Relaxed crystal structures

SbOF (P4/nmm), relaxed in r2SCAN+rVV10:
{"group": "P4/nmm", "origin": 2, "cell": {"a": 3.591, "c": 6.31}, "sites": [["Sb", "2c", 0.25, 0.25, 0.1983], ["O", "2a", 0.75, 0.25, 0], ["F", "2c", 0.25, 0.25, 0.6809]]}

SbOCl (P4/nmm), relaxed in r2SCAN+rVV10:
{"group": "P4/nmm", "origin": 2, "cell": {"a": 3.763, "c": 7.495}, "sites": [["Sb", "2c", 0.25, 0.25, 0.1626], ["O", "2a", 0.75, 0.25, 0], ["Cl", "2c", 0.25, 0.25, 0.6589]]}

SbOCl (P21/c), relaxed in r2SCAN+rVV10:
{"group": "P2_1/c", "cell": {"a": 7.922, "b": 10.681, "c": 9.557, "beta": 103.96}, "sites": [["Sb", "4e", 0.0162, 0.1735, 0.229], ["Sb", "4e", 0.2201, 0.5212, 0.0766], ["Sb", "4e", 0.4234, 0.7428, 0.4119], ["O", "4e", 0.0267, 0.0701, 0.4067], ["O", "4e", 0.2221, 0.6602, 0.9424], ["O", "4e", 0.2345, 0.6579, 0.2595], ["Cl", "4e", 0.0907, 0.1371, 0.8695], ["Cl", "4e", 0.3872, 0.595, 0.5933], ["Cl", "4e", 0.3923, 0.1093, 0.3452]]}

SbOF (P21/c), relaxed in r2SCAN+rVV10:
{"group": "P2_1/c", "cell": {"a": 7.282, "b": 4.748, "c": 5.579, "beta": 99.26}, "sites": [["Sb", "4e", 0.2132, 0.0353, 0.2134], ["O", "4e", 0.0825, 0.1813, 0.8889], ["F", "4e", 0.3881, 0.347, 0.1555]]}

SbOCl (P21/c), relaxed in r2SCAN+rVV10:
{"group": "P2_1/c", "cell": {"a": 8.111, "b": 5.264, "c": 5.667, "beta": 96.98}, "sites": [["Sb", "4e", 0.1756, 0.0636, 0.2077], ["O", "4e", 0.0413, 0.2227, 0.9156], ["Cl", "4e", 0.3557, 0.4635, 0.2255]]}

SbOCl (R-3), relaxed in r2SCAN+rVV10:
{"group": "R-3", "cell": {"a": 17.264, "c": 10.005}, "sites": [["Sb", "18f", 0.2441, 0.0683, 0.2274], ["Sb", "18f", 0.2065, 0.257, 0.1258], ["O", "18f", 0.2886, 0.2057, 0.1584], ["O", "18f", 0.2004, 0.0207, 0.0515], ["Cl", "18f", 0.0956, 0.1253, 0.2448], ["Cl", "18f", 0.3936, 0.4045, 0.0857]]}

SbOCl (I41/a), relaxed in r2SCAN+rVV10:
{"group": "I4_1/a", "origin": 1, "cell": {"a": 14.988, "c": 13.356}, "sites": [["Sb", "16f", 0.0367, 0.1498, 0.1726], ["Sb", "16f", 0.8156, 0.1469, 0.058], ["O", "16f", 0.9251, 0.2132, 0.109], ["O", "16f", 0.0804, 0.1163, 0.0422], ["Cl", "16f", 0.8847, 0.039, 0.2019], ["Cl", "16f", 0.8024, 0.2775, 0.941]]}

SbSF (P21/c), relaxed in r2SCAN+rVV10:
{"group": "P2_1/c", "cell": {"a": 7.375, "b": 5.806, "c": 5.76, "beta": 91.45}, "sites": [["Sb", "4e", 0.2667, 0.0502, 0.1572], ["S", "4e", 0.1406, 0.0626, 0.7562], ["F", "4e", 0.4807, 0.2248, 0.0356]]}

SbOCl (R-3), relaxed in optB88-vdW:
{"group": "R-3", "cell": {"a": 17.742, "c": 9.661}, "sites": [["Sb", "18f", 0.2418, 0.0676, 0.2007], ["Sb", "18f", 0.2105, 0.2625, 0.1706], ["O", "18f", 0.2919, 0.2085, 0.1828], ["O", "18f", 0.2051, 0.0472, 0.007], ["Cl", "18f", 0.1009, 0.1348, 0.2962], ["Cl", "18f", 0.4104, 0.4149, 0.1544]]}
